Relaxed surfaces of Ge3Al7Ru8Si2Ir4Cs2 (I4/mmm)

Miller indices refer to the conventional cell with roughly a = 4.2 Å, c = 48.3 Å. A slab's termination, or an adsorbate's site, needn't be the most stable one. Unless it was free, the lattice is the bulk crystal's, which may come from another functional.

A (001) slab (7 Al, 2 Cs, 3 Ge, 4 Ir, 8 Ru and 2 Si atoms), relaxed in r2SCAN+rVV10:
26
Lattice="4.1662 0 0 0 4.1662 0 0 0 37.7102" pbc="T T F"
Cs 0 0 8.096
Ge 2.083 2.083 10.06
Ir 2.083 0 11.418
Ir 0 2.083 11.418
Al 0 0 12.851
Al 2.083 2.083 13.002
Ru 2.083 0 14.463
Ru 0 2.083 14.463
Si 0 0 15.874
Al 2.083 2.083 15.88
Ru 2.083 0 17.361
Ru 0 2.083 17.361
Al 0 0 18.855
Ge 2.083 2.083 18.855
Ru 2.083 0 20.35
Ru 0 2.083 20.35
Si 0 0 21.836
Al 2.083 2.083 21.83
Ru 2.083 0 23.247
Ru 0 2.083 23.247
Al 2.083 2.083 24.708
Al 0 0 24.86
Ir 2.083 0 26.292
Ir 0 2.083 26.292
Ge 2.083 2.083 27.651
Cs 0 0 29.614

A (101) slab (21 Al, 6 Cs, 9 Ge, 12 Ir, 24 Ru and 6 Si atoms), relaxed in r2SCAN+rVV10 with the first 26 atoms held:
78
Lattice="4.1662 0 0 -2.0831 24.3031 0 0 0 28.4264" pbc="T T F"
Ge 2.083 14.813 12.341
Ir 0 16.178 12.458
Al 2.083 17.757 12.594
Ru 0 19.213 12.719
Al 2.083 20.624 12.841
Ru 0 22.1 12.968
Ge 2.083 23.589 13.096
Ru 2.083 0.775 13.224
Al 0 2.251 13.351
Ru 2.083 3.662 13.472
Al 0 5.118 13.598
Ir 2.083 6.697 13.733
Ge 0 8.061 13.851
Cs 0 12.785 14.257
Ir 2.083 15.999 14.534
Al 0 17.428 14.657
Ru 2.083 19.035 14.795
Si 0 20.438 14.916
Ru 2.083 21.921 15.043
Al 0 23.41 15.171
Ru 0 0.596 15.299
Si 2.083 2.08 15.427
Ru 0 3.483 15.548
Al 2.083 5.089 15.686
Ir 0 6.518 15.809
Cs 2.083 9.733 16.085
Ge 2.083 15.811 7.871
Al 2.083 18.367 8.284
Ir 0 16.877 8.385
Al 2.083 21.086 8.597
Ru 0 19.681 8.663
Ru 0 22.509 8.876
Ge 2.083 23.962 8.871
Ru 2.083 1.092 9.125
Al 0 2.546 9.095
Al 0 5.293 9.27
Ge 0 7.901 9.305
Ru 2.083 3.925 9.397
Ir 2.083 6.749 9.609
Cs 0 13.384 9.587
Ir 2.083 16.422 10.379
Al 0 17.851 10.603
Ru 2.083 19.438 10.642
Si 0 20.847 10.793
Ru 2.083 22.293 10.913
Al 0 23.771 11.038
Ru 0 0.944 11.166
Si 2.083 2.393 11.292
Ru 0 3.803 11.39
Cs 2.083 9.899 11.542
Al 2.083 5.373 11.613
Ir 0 6.822 11.648
Ge 2.083 14.503 16.558
Ir 0 15.849 16.602
Al 2.083 17.472 16.725
Ru 0 18.869 16.854
Al 2.083 20.284 17.008
Ru 0 21.765 17.085
Ru 2.083 0.395 17.338
Ge 2.083 23.225 17.284
Al 0 1.867 17.514
Ru 2.083 3.287 17.606
Al 0 4.683 17.716
Ir 2.083 6.299 17.877
Ge 0 7.617 18.068
Ir 2.083 15.911 18.587
Al 0 17.189 18.85
Ru 2.083 18.747 19.003
Si 0 20.145 18.955
Ru 2.083 21.555 19.183
Ru 0 0.238 19.44
Al 0 23.04 19.413
Si 2.083 1.667 19.457
Cs 0 13.461 19.63
Ru 0 3.032 19.744
Ir 0 5.888 19.825
Al 2.083 4.585 19.865
Cs 2.083 8.076 21.297

A (103) slab (21 Al, 6 Cs, 9 Ge, 12 Ir, 24 Ru and 6 Si atoms), relaxed in r2SCAN+rVV10 with the first 37 atoms held:
78
Lattice="4.1662 0 0 -2.0831 25.0072 0 0 0 31.3315" pbc="T T F"
Ru 2.083 22.81 12.782
Al 2.083 15.175 12.962
Si 0 24.252 13.154
Ru 0 16.59 13.328
Ru 0 0.609 13.506
Al 2.083 17.961 13.681
Cs 0 9.995 13.777
Al 2.083 2.17 13.909
Ru 0 19.395 14.052
Ir 0 3.558 14.267
Ge 2.083 20.843 14.425
Ir 2.083 13.119 14.583
Ru 0 22.29 14.799
Al 0 14.508 14.942
Cs 2.083 6.683 15.073
Al 2.083 23.724 15.169
Ru 2.083 16.069 15.345
Ru 2.083 0.088 15.523
Si 0 17.433 15.697
Al 0 1.503 15.888
Ru 2.083 18.875 16.069
Ir 2.083 3.038 16.284
Ge 2.083 11.273 16.258
Al 0 20.322 16.442
Ge 0 4.364 16.626
Ir 0 12.599 16.6
Ru 2.083 21.769 16.816
Al 2.083 14.133 16.996
Si 0 23.211 17.188
Ru 0 15.549 17.362
Ru 2.083 24.575 17.54
Al 2.083 16.92 17.716
Cs 0 8.954 17.811
Al 2.083 1.129 17.943
Ru 0 18.354 18.086
Ir 0 2.517 18.301
Ge 2.083 19.801 18.459
Ge 2.083 14.052 7.967
Ir 0 15.018 8.654
Al 2.083 16.506 8.808
Cs 0 11.317 9.305
Ru 0 17.739 9.402
Al 2.083 19.134 9.582
Ru 0 20.502 10.085
Ge 2.083 21.938 10.332
Ir 2.083 14.261 10.536
Ru 0 23.332 10.817
Al 0 15.618 11.007
Al 2.083 24.784 11.055
Ru 2.083 17.166 11.317
Ru 2.083 1.115 11.549
Al 0 2.506 11.717
Si 0 18.535 11.695
Ru 2.083 19.937 12.061
Ge 2.083 12.37 12.161
Ir 2.083 3.933 12.254
Ge 0 5.132 12.269
Al 0 21.383 12.423
Ir 0 13.648 12.564
Ir 2.083 12.242 18.524
Ru 0 21.222 18.789
Al 0 13.489 19.009
Al 2.083 22.645 19.207
Cs 2.083 5.547 19.282
Ru 2.083 15.046 19.437
Ru 0 24.026 19.536
Si 0 16.433 19.631
Al 0 0.372 19.876
Ru 2.083 17.799 20.082
Ir 2.083 1.929 20.319
Al 0 19.232 20.552
Ge 0 3.176 20.738
Ru 2.083 20.702 20.825
Si 0 22.112 21.09
Ru 2.083 23.398 21.6
Al 0 24.901 21.988
Ir 0 1.175 22.168
Cs 2.083 3.046 24.012

A (105) slab (21 Al, 6 Cs, 9 Ge, 12 Ir, 24 Ru and 6 Si atoms), relaxed in r2SCAN+rVV10 with the first 44 atoms held:
78
Lattice="4.1662 0 0 -2.0831 26.3588 0 0 0 32.3677" pbc="T T F"
Ru 2.083 15.931 12.993
Cs 0 5.861 13.197
Al 2.083 11.104 13.185
Ru 0 22.162 13.406
Al 0 17.304 13.584
Ru 0 12.447 13.762
Cs 2.083 2.389 13.971
Al 2.083 23.505 13.984
Ru 2.083 18.677 14.175
Al 2.083 13.747 14.322
Ir 2.083 8.825 14.472
Ir 0 24.961 14.61
Si 0 20.045 14.763
Ru 0 15.108 14.907
Al 0 10.142 15.039
Ge 2.083 26.219 15.151
Ru 2.083 21.339 15.32
Ge 2.083 16.481 15.498
Ru 2.083 11.623 15.676
Ge 2.083 6.744 15.844
Al 0 22.82 15.957
Ru 0 17.854 16.088
Si 0 12.917 16.232
Ir 0 8.002 16.386
Ir 2.083 24.137 16.523
Al 2.083 19.215 16.674
Ru 2.083 14.285 16.821
Cs 0 4.215 17.024
Al 2.083 9.458 17.012
Ru 0 20.516 17.233
Al 0 15.658 17.411
Ru 0 10.8 17.589
Cs 2.083 0.743 17.798
Al 2.083 21.858 17.811
Ru 2.083 17.031 18.002
Al 2.083 12.101 18.149
Ir 2.083 7.179 18.299
Ir 0 23.314 18.437
Si 0 18.399 18.59
Ru 0 13.462 18.734
Al 0 8.496 18.866
Ge 2.083 24.572 18.978
Ru 2.083 19.693 19.147
Ge 2.083 14.835 19.325
Ge 2.083 10.751 8.076
Ir 0 11.601 8.905
Cs 0 7.879 8.992
Al 2.083 13.047 9.277
Ru 0 14.173 10.053
Al 2.083 15.527 10.426
Ir 2.083 10.562 10.65
Ru 0 16.8 11.139
Al 0 11.829 11.323
Ge 2.083 18.177 11.618
Ru 2.083 13.315 11.856
Ge 2.083 8.436 11.957
Ru 0 19.486 12.309
Si 0 14.608 12.441
Ir 0 9.648 12.564
Al 2.083 20.893 12.776
Ru 2.083 9.954 19.55
Al 0 21.168 19.764
Ru 0 16.187 19.871
Si 0 11.316 19.96
Ir 2.083 22.485 20.357
Al 2.083 17.528 20.497
Ru 2.083 12.587 20.616
Ru 0 18.843 21.027
Al 0 13.946 21.296
Al 2.083 20.125 21.598
Ru 2.083 15.359 21.803
Cs 0 25.402 21.838
Ir 0 21.586 22.238
Si 0 16.728 22.275
Ge 2.083 22.731 22.841
Ru 2.083 17.928 22.966
Al 0 19.365 23.594
Ir 2.083 20.596 23.982

A (118) slab (35 Al, 10 Cs, 15 Ge, 20 Ir, 40 Ru and 10 Si atoms), relaxed in r2SCAN+rVV10 with the first 52 atoms held:
130
Lattice="5.892 0 0 2.946 26.9289 0 0 0 30.8196" pbc="T T F"
Si 2.946 12.644 12.78
Al 5.892 12.651 12.783
Ge 2.946 6.118 12.88
Ru 4.419 17.315 13.415
Ru 7.365 17.315 13.415
Ir 4.419 23.949 13.367
Ir 7.365 23.949 13.367
Cs 5.892 0.566 13.454
Ru 1.473 10.733 13.488
Ru 4.419 10.733 13.488
Al 2.946 21.879 13.998
Al 5.892 8.639 14.107
Al 2.946 15.327 14.085
Ge 5.892 15.327 14.085
Al 5.892 22.015 14.064
Al 2.946 8.774 14.173
Cs 2.946 3.159 14.716
Ru 4.419 19.92 14.683
Ru 7.365 19.92 14.683
Ir 1.473 6.704 14.804
Ir 4.419 6.704 14.804
Ru 1.473 13.338 14.756
Ru 4.419 13.338 14.756
Ge 2.946 24.536 15.291
Al 2.946 11.362 15.432
Si 5.892 11.355 15.429
Si 2.946 18.009 15.391
Al 5.892 18.003 15.388
Ge 5.892 4.828 15.529
Ir 4.419 22.66 16.016
Ir 7.365 22.66 16.016
Ru 1.473 9.444 16.137
Ru 4.419 9.444 16.137
Ru 4.419 16.026 16.064
Ru 7.365 16.026 16.064
Cs 5.892 26.205 16.103
Al 5.892 20.59 16.647
Ge 2.946 14.037 16.734
Al 5.892 14.037 16.734
Al 2.946 20.725 16.713
Al 2.946 7.349 16.756
Al 5.892 7.485 16.822
Ru 4.419 18.631 17.332
Ru 7.365 18.631 17.332
Cs 5.892 1.869 17.365
Ru 1.473 12.049 17.405
Ru 4.419 12.049 17.405
Ir 1.473 5.415 17.453
Ir 4.419 5.415 17.453
Ge 5.892 23.246 17.94
Al 2.946 16.713 18.037
Si 5.892 16.72 18.04
Cs 2.946 7.729 7.201
Cs 5.892 24.134 7.793
Ru 4.583 13.484 8.322
Ru 7.2 13.484 8.322
Al 5.892 11.29 8.836
Al 2.946 11.527 8.754
Ru 4.635 15.823 9.52
Ru 7.149 15.823 9.52
Ir 1.537 9.475 9.577
Ir 4.354 9.475 9.577
Ge 2.946 26.394 9.572
Ge 5.892 7.633 10.136
Al 2.946 13.987 10.16
Al 5.892 20.394 10.174
Si 5.892 13.882 10.314
Si 2.946 20.328 10.347
Ru 4.406 18.528 10.743
Ru 7.378 18.528 10.743
Ru 1.494 12.052 10.845
Ru 4.398 12.052 10.845
Ir 4.507 25.193 10.844
Ir 7.277 25.193 10.844
Ge 2.946 16.585 11.345
Al 5.892 23.147 11.33
Al 2.946 23.343 11.413
Al 5.892 10.097 11.53
Al 5.892 16.625 11.524
Al 2.946 9.96 11.559
Cs 5.892 4.452 11.721
Ru 4.42 21.244 11.972
Ru 7.364 21.244 11.972
Ir 1.474 7.983 12.142
Ir 4.418 7.983 12.142
Ru 4.404 14.635 12.135
Ru 7.38 14.635 12.135
Al 2.946 19.266 12.739
Si 5.892 19.256 12.705
Ge 5.892 25.916 12.753
Si 2.946 10.08 18.043
Ge 2.946 3.437 18.083
Al 5.892 10.089 18.063
Ru 4.425 14.728 18.683
Ru 7.359 14.728 18.683
Ir 4.418 21.389 18.672
Ir 7.366 21.389 18.672
Ru 1.477 8.104 18.84
Ru 4.415 8.104 18.84
Cs 2.946 24.933 19.096
Al 2.946 19.282 19.286
Al 5.892 19.411 19.259
Al 5.892 5.99 19.403
Al 2.946 12.765 19.384
Ge 5.892 12.784 19.397
Al 2.946 6.16 19.503
Ir 1.528 4.128 19.967
Ir 4.364 4.128 19.967
Ru 4.433 17.333 19.969
Ru 7.351 17.333 19.969
Ru 1.483 10.754 20.139
Ru 4.409 10.754 20.139
Si 5.892 8.942 20.442
Si 2.946 15.461 20.526
Al 2.946 8.844 20.642
Al 5.892 15.444 20.647
Ge 2.946 21.766 20.675
Ge 5.892 2.874 21.225
Ir 4.483 19.926 21.231
Ir 7.301 19.926 21.231
Ru 1.518 13.539 21.36
Ru 4.374 13.539 21.36
Al 5.892 11.692 21.929
Ge 2.946 11.661 22.045
Al 5.892 17.892 22.049
Al 2.946 18.115 21.988
Ru 4.261 15.947 22.496
Ru 7.523 15.947 22.496
Cs 2.946 4.934 23.036
Cs 5.892 21.695 23.599

A (116) slab (28 Al, 8 Cs, 12 Ge, 16 Ir, 32 Ru and 8 Si atoms), relaxed in r2SCAN+rVV10 with the first 44 atoms held:
104
Lattice="5.892 0 0 0 25.7762 0 0 0 27.694" pbc="T T F"
Al 0 13.065 11.788
Al 2.946 13.207 11.84
Cs 0 4.968 11.969
Ru 1.473 17.807 11.951
Ru 4.419 17.807 11.951
Al 0 22.511 12.1
Si 2.946 22.518 12.103
Ir 1.473 1.432 12.246
Ir 4.419 1.432 12.246
Ir 1.473 11.213 12.68
Ir 4.419 11.213 12.68
Si 0 15.903 12.824
Al 2.946 15.91 12.827
Cs 2.946 7.677 12.958
Ru 1.473 20.614 12.976
Ru 4.419 20.614 12.976
Al 0 25.215 13.087
Al 2.946 25.356 13.138
Ge 0 9.421 13.594
Ru 1.473 14.075 13.725
Ru 4.419 14.075 13.725
Al 0 18.706 13.847
Ge 2.946 18.706 13.847
Ru 1.473 23.336 13.969
Ru 4.419 23.336 13.969
Ge 0 2.213 14.1
Al 2.946 12.055 14.556
Al 0 12.197 14.607
Cs 2.946 3.958 14.736
Ru 1.473 16.797 14.718
Ru 4.419 16.797 14.718
Si 0 21.508 14.87
Al 2.946 21.501 14.867
Ir 1.473 0.422 15.014
Ir 4.419 0.422 15.014
Ir 1.473 10.203 15.448
Ir 4.419 10.203 15.448
Al 0 14.9 15.594
Si 2.946 14.893 15.591
Cs 0 6.667 15.725
Ru 1.473 19.604 15.743
Ru 4.419 19.604 15.743
Al 2.946 24.204 15.854
Al 0 24.346 15.906
Cs 2.946 1.017 6.678
Ge 0 3.307 8.12
Ru 1.622 16.263 8.303
Ru 4.27 16.263 8.303
Cs 0 9.576 8.67
Al 0 14.335 8.928
Al 2.946 14.152 9.028
Ru 1.691 18.72 9.254
Ru 4.201 18.72 9.254
Al 2.946 23.342 9.437
Ir 1.555 2.411 9.628
Ir 4.337 2.411 9.628
Si 0 23.289 9.614
Ir 1.432 12.401 9.916
Ir 4.46 12.401 9.916
Al 0 16.947 10.08
Si 2.946 16.853 10.226
Ru 1.463 21.55 10.21
Ru 4.429 21.55 10.21
Al 2.946 0.432 10.303
Al 0 0.623 10.372
Ge 2.946 10.627 10.745
Ru 1.451 15.094 10.964
Ru 4.441 15.094 10.964
Ge 0 19.67 10.989
Ru 1.475 24.379 11.134
Ru 4.417 24.379 11.134
Al 2.946 19.736 11.164
Ge 2.946 3.343 11.442
Ge 2.946 8.285 16.257
Ru 1.476 13.023 16.557
Ru 4.416 13.023 16.557
Ge 0 17.741 16.63
Al 2.946 17.716 16.622
Ru 1.46 22.332 16.724
Ru 4.432 22.332 16.724
Ge 2.946 1.038 16.939
Al 0 10.977 17.324
Al 2.946 11.159 17.399
Si 2.946 20.535 17.501
Ru 1.481 15.797 17.572
Ru 4.411 15.797 17.572
Al 0 20.529 17.601
Ir 1.433 25.043 17.763
Ir 4.459 25.043 17.763
Ir 1.54 9.187 18.068
Ir 4.352 9.187 18.068
Si 0 14.018 18.075
Al 2.946 13.95 18.271
Ru 1.518 18.696 18.503
Ru 4.374 18.696 18.503
Al 0 23.124 18.742
Al 2.946 23.288 18.661
Cs 0 2.129 18.974
Al 0 16.922 19.266
Ge 2.946 16.896 19.383
Ru 1.605 21.214 19.39
Ru 4.287 21.214 19.39
Ge 0 8.203 19.533
Cs 2.946 10.377 21.054

A (116) slab (28 Al, 8 Cs, 12 Ge, 16 Ir, 32 Ru and 8 Si atoms), relaxed in r2SCAN+rVV10 with the first 36 atoms held:
104
Lattice="5.892 0 0 0 25.7762 0 0 0 27.0157" pbc="T T F"
Cs 0 8.687 11.235
Ge 2.946 10.432 11.872
Ru 1.473 15.085 12.002
Ru 4.419 15.085 12.002
Ge 0 19.716 12.124
Al 2.946 19.716 12.124
Ru 1.473 24.346 12.246
Ru 4.419 24.346 12.246
Ge 2.946 3.224 12.377
Al 0 13.065 12.833
Al 2.946 13.207 12.884
Cs 0 4.968 13.014
Ru 1.473 17.807 12.995
Ru 4.419 17.807 12.995
Al 0 22.511 13.145
Si 2.946 22.518 13.147
Ir 1.473 1.432 13.291
Ir 4.419 1.432 13.291
Ir 1.473 11.213 13.725
Ir 4.419 11.213 13.725
Si 0 15.903 13.869
Al 2.946 15.91 13.871
Cs 2.946 7.677 14.002
Ru 1.473 20.614 14.02
Ru 4.419 20.614 14.02
Al 0 25.215 14.131
Al 2.946 25.356 14.183
Ge 0 9.421 14.639
Ru 1.473 14.075 14.769
Ru 4.419 14.075 14.769
Al 0 18.706 14.892
Ge 2.946 18.706 14.892
Ru 1.473 23.336 15.014
Ru 4.419 23.336 15.014
Ge 0 2.213 15.144
Cs 2.946 3.958 15.781
Cs 2.946 10.368 7.644
Cs 2.946 5.134 8.117
Ir 1.602 13.465 8.385
Ir 4.29 13.465 8.385
Al 2.946 17.809 8.433
Ru 1.358 22.747 8.633
Ru 4.534 22.747 8.633
Si 0 17.763 8.652
Al 0 1.327 8.753
Al 2.946 1.295 8.788
Ge 0 11.712 8.975
Ru 1.472 16.037 9.201
Ru 4.42 16.037 9.201
Al 0 20.757 9.323
Ge 2.946 20.864 9.265
Ru 1.418 25.227 9.467
Ru 4.474 25.227 9.467
Ge 0 4.078 9.641
Ru 1.498 18.886 10.129
Ru 4.394 18.886 10.129
Al 0 14.214 10.165
Al 2.946 14.108 10.266
Al 2.946 23.463 10.435
Ir 1.505 2.411 10.488
Ir 4.387 2.411 10.488
Si 0 23.438 10.507
Ir 1.471 12.191 10.963
Ir 4.421 12.191 10.963
Al 0 16.938 11.098
Si 2.946 16.91 11.061
Ru 1.477 21.59 11.279
Ru 4.415 21.59 11.279
Al 2.946 0.383 11.353
Al 0 0.562 11.42
Al 2.946 12.083 15.596
Al 0 12.262 15.663
Ru 1.469 16.831 15.736
Ru 4.423 16.831 15.736
Al 2.946 21.484 15.918
Si 0 21.511 15.955
Ir 1.475 0.454 16.053
Ir 4.417 0.454 16.053
Ir 1.441 10.234 16.527
Ir 4.451 10.234 16.527
Si 2.946 14.983 16.509
Al 0 14.958 16.581
Al 0 24.313 16.75
Ru 1.448 19.535 16.887
Ru 4.444 19.535 16.887
Al 2.946 24.207 16.851
Ge 2.946 8.567 17.375
Ru 1.528 13.194 17.549
Ru 4.364 13.194 17.549
Al 2.946 17.665 17.693
Ge 0 17.558 17.75
Ru 1.474 22.384 17.814
Ru 4.418 22.384 17.814
Ge 2.946 0.933 18.04
Al 0 11.35 18.227
Al 2.946 11.318 18.263
Ru 1.588 15.674 18.383
Ru 4.304 15.674 18.383
Si 2.946 20.659 18.364
Al 0 20.613 18.582
Ir 1.344 24.956 18.631
Ir 4.548 24.956 18.631
Cs 0 7.511 18.898
Cs 0 2.277 19.372

A (110) slab (28 Al, 8 Cs, 12 Ge, 16 Ir, 32 Ru and 8 Si atoms), relaxed in r2SCAN+rVV10 with the first 38 atoms held:
104
Lattice="5.892 0 0 -2.946 24.2137 0 0 0 28.1639" pbc="T T F"
Ru 1.473 1.494 12.609
Ru 4.419 1.494 12.609
Ru 1.473 4.392 12.609
Ru 4.419 4.392 12.609
Ir 1.473 7.439 12.609
Ir 4.419 7.439 12.609
Ir -1.473 16.775 12.609
Ir 1.473 16.775 12.609
Ru -1.473 19.822 12.609
Ru 1.473 19.822 12.609
Ru -1.473 22.719 12.609
Ru 1.473 22.719 12.609
Ge 0 0 14.082
Al 2.946 0 14.082
Al 0 2.976 14.082
Si 2.946 2.983 14.082
Al 0 5.854 14.082
Al 2.946 6.004 14.082
Ge 0 8.808 14.082
Cs 2.946 10.665 14.082
Cs 0 13.549 14.082
Ge 2.946 15.406 14.082
Al 0 18.209 14.082
Al 2.946 18.36 14.082
Si 0 21.23 14.082
Al 2.946 21.238 14.082
Ru 1.473 1.494 15.555
Ru 4.419 1.494 15.555
Ru 1.473 4.392 15.555
Ru 4.419 4.392 15.555
Ir 1.473 7.439 15.555
Ir 4.419 7.439 15.555
Ir -1.473 16.775 15.555
Ir 1.473 16.775 15.555
Ru -1.473 19.822 15.555
Ru 1.473 19.822 15.555
Ru -1.473 22.719 15.555
Ru 1.473 22.719 15.555
Cs 2.946 9.787 6.902
Cs 0 14.427 6.902
Ge 0 0 8.341
Al 2.946 0 8.345
Al 0 2.987 8.344
Ge 0 8.743 8.293
Ge 2.946 15.47 8.293
Al 2.946 21.227 8.344
Al 0 5.878 8.426
Al 2.946 5.953 8.413
Al 0 18.261 8.413
Al 2.946 18.336 8.426
Ru 1.475 1.502 9.658
Ru 4.417 1.502 9.658
Ru 1.478 4.412 9.673
Ru 4.414 4.412 9.673
Ir 1.492 7.484 9.682
Ir 4.4 7.484 9.682
Ir -1.454 16.729 9.682
Ir 1.454 16.729 9.682
Ru -1.468 19.802 9.673
Ru 1.468 19.802 9.673
Ru -1.471 22.711 9.658
Ru 1.471 22.711 9.658
Al 0 0 11.104
Al 2.946 2.974 11.114
Ge 2.946 8.928 11.137
Cs 0 10.756 11.062
Cs 2.946 13.458 11.062
Ge 0 15.286 11.137
Al 0 21.239 11.114
Ge 2.946 0 11.158
Si 0 2.972 11.17
Al 2.946 5.86 11.201
Al 0 5.982 11.155
Al 2.946 18.232 11.155
Al 0 18.354 11.201
Si 2.946 21.242 11.17
Al 0 5.906 16.835
Al 2.946 18.307 16.835
Al 0 0 16.986
Si 0 2.95 17.044
Al 2.946 2.968 17.027
Al 2.946 5.765 17.023
Al 0 18.449 17.023
Al 0 21.245 17.027
Si 2.946 21.263 17.044
Ge 2.946 0 17.167
Ge 2.946 8.532 17.278
Ge 0 15.682 17.278
Ru 1.406 1.526 18.443
Ru 4.486 1.526 18.443
Ir 1.352 7.056 18.448
Ir 4.54 7.056 18.448
Cs 0 10.189 18.355
Cs 2.946 14.025 18.355
Ir -1.594 17.158 18.448
Ir 1.594 17.158 18.448
Ru -1.54 22.688 18.443
Ru 1.54 22.688 18.443
Ru 1.377 4.412 18.502
Ru 4.515 4.412 18.502
Ru -1.569 19.802 18.502
Ru 1.569 19.802 18.502
Si 2.946 2.966 19.572
Si 0 21.248 19.572
